Relaxed surfaces of Fe5Al2B (I4/mcm)

Miller indices refer to the conventional cell with roughly a = 9.1 Å, c = 4.4 Å. A slab's termination, or an adsorbate's site, needn't be the most stable one. Unless it was free, the lattice is the bulk crystal's, which may come from another functional.

A (110) slab (8 Al, 4 B and 20 Fe atoms, net moment 48.7 μB), relaxed in r2SCAN with the first 13 atoms held:
32
Lattice="4.3727 0 0 2.1864 6.4464 0 0 0 25.5236" pbc="T T F"
Fe 4.373 0.863 10.498
Fe 4.373 5.583 10.498
Al 2.186 1.028 12.007
Fe 1.093 3.223 12.007
Fe 3.28 3.223 12.007
Al 2.186 5.418 12.007
Fe 4.373 0.863 13.516
Fe 4.373 5.583 13.516
Al 4.373 3.223 14.202
Fe 2.186 1.714 14.367
Fe 2.186 4.733 14.367
B 1.093 0 15.23
B 3.28 0 15.23
Fe 2.186 0.732 7.09
Fe 2.186 5.791 7.175
Al 2.186 3.249 7.397
Fe 4.373 1.694 7.925
Fe 4.373 4.769 7.902
B 1.217 0.032 8.855
B 3.156 0.032 8.855
Fe 2.186 1.826 9.605
Fe 2.186 4.715 9.576
Al 4.373 3.242 9.796
Fe 4.373 1.646 16.047
Fe 4.373 4.789 16.088
Al 2.186 3.246 16.431
Fe 2.186 5.674 16.904
Fe 2.186 0.814 16.974
Fe 4.373 3.157 17.884
Al 4.373 0.879 18.728
Al 4.373 5.439 18.672
Fe 2.186 2.369 18.918

A (101) slab (12 Al, 6 B and 30 Fe atoms, net moment 73.1 μB), relaxed in r2SCAN:
48
Lattice="6.8071 0 0 0.7022 6.7708 0 0 0 25.4476" pbc="T T F"
Al 3.423 5.237 7.168
Fe 5.929 4.351 7.371
Al 4.984 0.13 7.615
Fe 1.467 3.759 7.643
Fe 3.676 2.497 7.81
B 1.584 1.658 8.116
Fe 1.287 6.316 8.132
Fe 6.394 2.109 8.538
Fe 2.866 0.306 8.968
Fe 4.346 4.339 9.299
Al 6.878 4.346 9.661
B 1.052 0.96 9.775
Fe 2.14 2.839 9.781
Fe 5.963 0.021 10.063
Al 4.398 1.867 10.144
Fe 2.158 5.6 10.427
Fe 6.705 2.231 11.101
Al 4.504 6.053 11.184
Fe 2.355 1.207 11.649
Fe 4.096 3.73 11.647
B 0.337 0.245 11.836
Fe 6.721 5.238 11.991
Al 1.68 3.572 12.136
Fe 5.062 0.981 12.503
Fe 2.448 5.79 12.944
Al 5.829 3.199 13.311
Fe 0.788 1.533 13.456
B 7.172 6.526 13.612
Fe 3.413 3.041 13.8
Fe 5.154 5.564 13.799
Al 3.005 0.718 14.264
Fe 0.804 4.54 14.346
Fe 5.352 1.17 15.02
Al 3.112 4.903 15.304
Fe 1.547 6.749 15.385
Fe 5.369 3.932 15.667
B 6.458 5.811 15.673
Al 0.631 2.425 15.787
Fe 3.163 2.432 16.148
Fe 4.644 6.465 16.48
Fe 1.115 4.662 16.909
Fe 6.222 0.455 17.315
B 5.926 5.113 17.332
Fe 3.834 4.273 17.638
Fe 6.043 3.012 17.805
Al 2.526 6.64 17.832
Fe 1.58 2.42 18.076
Al 4.086 1.534 18.28

A (001) slab (20 Al, 10 B and 50 Fe atoms, net moment 118.4 μB), relaxed in r2SCAN:
80
Lattice="9.1166 0 0 0 9.1166 0 0 0 25.0718" pbc="T T F"
Fe 8.169 5.452 7.086
B 0.065 0.112 7.67
Al 1.563 6.135 7.89
Al 3.013 1.541 8.015
Al 7.532 3.008 7.996
Al 6.214 7.454 7.954
Fe 7.307 0.576 8.302
Fe 5.106 2.763 8.335
Fe 6.101 5.028 8.267
Fe 8.641 7.456 8.252
Fe 1.865 8.53 8.331
Fe 0.614 1.891 8.368
Fe 2.754 3.966 8.359
Fe 3.959 6.372 8.354
Fe 0.175 4.438 8.927
Fe 4.618 9.048 8.949
B 0.024 0.03 9.508
B 4.503 4.54 9.483
Al 7.618 6.037 10.068
Al 6.09 1.516 10.298
Fe 1.866 0.646 10.4
Fe 8.486 1.86 10.399
Fe 3.924 2.701 10.407
Al 1.537 3.038 10.432
Fe 6.38 3.919 10.394
Fe 2.71 5.197 10.397
Fe 5.213 6.39 10.398
Fe 0.65 7.263 10.369
Al 3.053 7.6 10.353
Fe 7.274 8.452 10.372
Fe 4.577 0.013 11.325
Fe 9.066 4.601 11.337
B 0.012 0.013 11.459
B 4.535 4.552 11.46
Fe 8.484 7.257 12.448
Fe 7.289 0.62 12.498
Al 3.055 1.501 12.516
Fe 5.189 2.713 12.504
Al 7.6 3.033 12.514
Fe 6.418 5.19 12.455
Al 1.527 6.071 12.505
Fe 3.938 6.392 12.515
Al 6.072 7.604 12.503
Fe 1.839 8.484 12.521
Fe 0.643 1.847 12.572
Fe 2.709 3.915 12.565
B 4.592 4.553 13.56
B 9.115 9.092 13.561
Fe 0.061 4.504 13.682
Fe 4.55 9.092 13.695
Fe 1.853 0.652 14.647
Fe 8.477 1.841 14.65
Fe 3.914 2.714 14.622
Fe 6.417 3.907 14.622
Fe 2.747 5.186 14.625
Al 7.59 6.067 14.588
Fe 5.203 6.404 14.612
Fe 0.641 7.244 14.621
Fe 7.261 8.459 14.62
Al 6.074 1.505 14.666
Al 3.037 7.589 14.721
Al 1.509 3.068 14.952
B 4.624 4.564 15.537
B 9.103 9.074 15.512
Fe 4.509 0.056 16.07
Fe 8.953 4.667 16.092
Fe 7.262 0.575 16.688
Fe 5.168 2.732 16.665
Fe 6.373 5.138 16.661
Fe 4.021 6.341 16.684
Fe 8.513 7.214 16.652
Fe 1.82 8.529 16.717
Fe 0.486 1.649 16.768
Fe 3.026 4.077 16.753
Al 1.595 6.096 17.024
Al 6.114 7.564 17.005
Al 2.913 1.65 17.066
Al 7.564 2.97 17.13
B 9.062 8.993 17.35
Fe 0.958 3.653 17.934

A (411) slab (24 Al, 12 B and 60 Fe atoms, net moment 145.1 μB), relaxed in r2SCAN:
96
Lattice="9.1966 0 0 1.4 10.0137 0 0 0 24.9925" pbc="T T F"
Fe 3.403 2.244 6.979
Al 5.237 0.285 7.12
Al 8.672 3.738 7.233
Fe 1.625 7.349 7.428
Al 8.145 7.77 7.433
B 3.613 8.274 7.396
Fe 9.438 9.79 7.405
Al 5.035 4.004 7.476
Fe 3.851 6.256 7.571
Fe 0.51 1.465 7.715
Fe 6.897 5.668 7.712
B 2.281 9.326 7.698
Fe 2.717 0.195 7.823
Fe 2.13 4.393 7.772
Fe 7.013 1.981 7.893
Fe 5.646 8.126 8.144
Fe 9.278 5.614 8.618
Fe 4.835 1.966 9.083
B 8.156 0.769 9.246
Al 2.212 2.414 9.222
Fe 9.922 8.451 9.39
Fe 7.679 9.698 9.374
Fe 6.607 3.943 9.5
Fe 3.549 8.194 9.527
Al 2.209 6.174 9.562
Al 5.228 6.162 9.569
Fe 8.792 2.733 9.652
Fe 7.647 6.88 9.72
Fe 1.034 0.372 9.933
Fe 3.919 4.141 9.892
Al 5.12 10.002 9.966
B 6.803 1.792 10.074
B 5.405 2.844 10.954
Al 8.401 4.884 10.967
Fe 6.061 7.935 11.007
Fe 1.774 4.278 11.051
Fe 8.144 0.581 11.343
Fe 3.313 2.095 11.414
Fe 5.495 0.749 11.468
Al 8.359 8.472 11.472
Al 2.002 8.591 11.536
Fe 3.593 6.316 11.577
Fe 5.774 4.956 11.703
Al 0.641 2.298 11.772
Fe 10.048 6.477 11.842
Fe 7.287 2.854 11.978
Fe 4.351 8.957 12.031
B 3.658 4.196 12.077
B 2.261 5.186 12.916
Fe 1.568 0.425 12.962
Fe 7.828 6.528 13.015
Fe 5.067 2.905 13.15
Al 5.277 7.083 13.22
Fe 9.341 4.426 13.289
Fe 2.325 3.066 13.416
Al 3.916 0.791 13.457
Al 6.756 0.91 13.521
Fe 9.621 8.633 13.524
Fe 2.605 7.287 13.578
Fe 6.972 8.8 13.649
Fe 4.145 5.103 13.942
Fe 9.055 1.447 13.985
Al 6.714 4.498 14.025
B 9.71 6.538 14.039
B 8.313 7.59 14.918
Al 2.199 9.394 15.026
Fe 2 5.241 15.101
Fe 4.885 9.01 15.06
Fe 7.469 2.502 15.273
Fe 6.324 6.649 15.341
Al 0.691 3.22 15.424
Al 3.71 3.208 15.43
Fe 2.37 1.188 15.466
Fe 8.508 5.439 15.493
Fe 5.193 0.931 15.602
Fe 8.836 9.697 15.619
B 6.959 8.613 15.747
Al 3.707 6.968 15.771
Fe 1.084 7.416 15.909
Fe 5.838 3.768 16.375
Fe 0.273 1.256 16.848
Fe 8.103 7.401 17.1
Fe 3.788 4.989 17.22
Fe 3.201 9.187 17.17
B 3.638 0.056 17.294
Fe 8.219 3.714 17.281
Fe 5.409 7.917 17.277
Fe 2.068 3.126 17.422
Al 0.883 5.378 17.517
B 2.306 1.108 17.597
Al 6.97 1.612 17.56
Fe 4.294 2.033 17.564
Fe 7.077 9.606 17.587
Al 6.444 5.644 17.76
Al 9.879 9.097 17.873
Fe 2.516 7.137 18.014

A (321) slab (20 Al, 10 B and 50 Fe atoms, net moment 120.3 μB), relaxed in r2SCAN:
80
Lattice="6.8071 0 0 3.296 12.1956 0 0 0 24.4331" pbc="T T F"
Al 3.073 3.797 6.868
Fe 6.825 7.36 7.311
Al 1.655 0.037 7.407
Al 8.191 9.411 7.46
Fe 1.094 2.542 7.695
Al 5.833 1.058 7.824
Fe 5.599 9.684 7.847
Fe 7.896 5.126 7.911
B 5.752 5.637 7.88
Fe 3.462 1.582 8.06
Fe 5.299 3.616 8.091
Fe 3.561 8.454 8.107
Fe 3.629 5.805 8.251
B 5.206 7.243 8.448
Fe 7.374 11.441 8.383
Fe 3.146 10.893 8.504
Al 8.505 7.304 9.123
Fe 2.793 3.384 9.312
Fe 5.454 11.321 9.691
Fe 0.708 1.143 9.787
Al 7.159 3.771 9.767
Fe 6.482 6.225 9.825
B 4.277 9.595 9.76
Fe 6.402 8.756 9.944
Fe 5.305 0.006 10.226
Al 4.552 4.84 10.311
Fe 3.913 7.461 10.254
Fe 8.963 9.545 10.371
Fe 5.329 2.405 10.536
Fe 2.186 5.244 10.513
Al 3.074 1.327 10.573
B 3.646 11.19 10.621
Al 7.001 10.859 11.489
Fe 8.051 6.931 11.624
B 6.406 0.96 11.773
Fe 1.015 2.579 11.809
Fe 4.828 9.8 11.794
Fe 6.252 4.663 12.012
Al 5.674 7.34 11.951
Fe 1.611 0.083 12.195
Fe 3.791 3.432 12.238
Fe 9.254 11.048 12.421
Al 3.025 8.371 12.482
Fe 4.388 0.936 12.624
Fe 3.87 5.91 12.64
B 5.804 2.555 12.66
Fe 7.455 8.779 12.809
Al 1.698 4.852 12.944
B 5.053 4.52 13.812
Fe 6.881 1.11 13.897
Al 2.329 2.189 13.86
Fe 6.512 10.467 13.921
Fe 6.543 6.166 14.062
Al 4.147 10.871 14.122
Fe 6.905 3.509 14.207
Fe 4.786 8.249 14.179
Fe 2.297 6.954 14.489
Fe 4.694 2.372 14.646
Fe 9.024 9.486 14.608
Fe 3.244 4.39 14.742
B 4.421 6.116 14.673
Al 8.346 11.94 14.667
Fe 2.61 0.131 15.121
Al 7.001 8.407 15.31
Fe 5.552 4.818 15.929
B 3.493 8.468 15.985
Fe 1.324 4.27 16.05
Fe 5.07 9.906 16.182
Fe 5.138 7.257 16.326
Fe 3.4 12.095 16.342
Fe 1.941 1.933 16.373
Fe 7.609 10.585 16.522
Al 6.376 2.457 16.61
Fe 3.099 6.027 16.586
B 2.947 10.074 16.553
Fe 4.308 0.973 16.738
Al 3.748 3.478 17.026
Al 7.314 6.299 16.974
Fe 8.68 8.35 17.122
Al 5.626 11.914 17.565

A (112) slab (20 Al, 10 B and 50 Fe atoms, net moment 122.8 μB), relaxed in r2SCAN:
80
Lattice="6.8071 0 0 0 12.8929 0 0 0 24.4926" pbc="T T F"
Al 1.987 3.206 7.301
B 0.722 6.42 7.617
Al 4.332 1.941 7.681
Fe 3.161 9.534 7.651
Fe 5.718 7.129 7.799
Fe 6.116 12.466 7.772
Fe 4.226 4.579 7.879
Al 5.863 9.761 7.9
Fe 6.759 4.568 8.132
Fe 0.015 1.951 8.269
Fe 1.209 8.212 8.494
Fe 1.333 11.146 8.539
Fe 2.127 0.815 8.598
Fe 2.123 5.502 8.647
Al 3.746 11.838 8.883
Al 3.567 7.426 9.088
B 0.313 6.417 9.417
B 0.416 0.063 9.484
Fe 2.734 3.156 9.641
Fe 5.218 0.763 9.719
Fe 5.178 5.679 9.726
Al 5.332 3.236 9.93
Fe 5.926 8.142 9.984
Fe 3.477 9.69 10.006
Fe 6.029 11.239 9.988
Fe 0.691 4.591 10.535
Fe 0.722 1.871 10.597
Al 1.008 9.644 10.575
Fe 1.664 7.267 10.863
Fe 1.728 11.999 10.89
Al 3.075 1.103 11.012
Al 3.073 5.268 11.043
B 6.494 0.029 11.273
B 6.448 6.426 11.264
Fe 4.385 12.026 11.636
Fe 4.354 7.293 11.69
Al 5.115 9.668 11.807
Fe 5.305 1.705 12.017
Fe 5.331 4.753 12.032
Fe 2.684 3.177 12.17
Fe 2.719 9.716 12.322
Fe 0.072 8.14 12.46
Fe 0.098 11.188 12.476
Al 0.288 3.225 12.685
Fe 1.048 5.6 12.802
Fe 1.018 0.866 12.857
B 5.762 6.467 13.229
B 5.715 12.864 13.219
Al 2.329 7.625 13.449
Al 2.327 11.79 13.48
Fe 3.675 0.894 13.603
Fe 3.739 5.625 13.63
Al 4.395 3.249 13.918
Fe 4.681 11.022 13.896
Fe 4.712 8.302 13.957
Fe 6.181 1.654 14.505
Fe 1.925 3.203 14.486
Fe 6.284 4.751 14.508
Al 0.07 9.657 14.563
Fe 0.224 7.214 14.767
Fe 0.185 12.13 14.774
Fe 2.669 9.737 14.851
B 4.987 12.83 15.008
B 5.089 6.476 15.076
Al 1.836 5.466 15.404
Al 1.657 1.054 15.61
Fe 3.28 7.391 15.845
Fe 3.276 12.077 15.895
Fe 4.07 1.746 15.953
Fe 4.194 4.681 15.998
Fe 5.387 10.942 16.224
Fe 5.451 8.325 16.361
Al 6.347 3.132 16.593
Fe 1.176 8.314 16.614
Fe 6.093 0.426 16.721
Fe 6.492 5.764 16.693
Fe 2.242 3.358 16.842
Al 1.071 10.952 16.811
B 4.681 6.473 16.875
Al 3.415 9.686 17.192
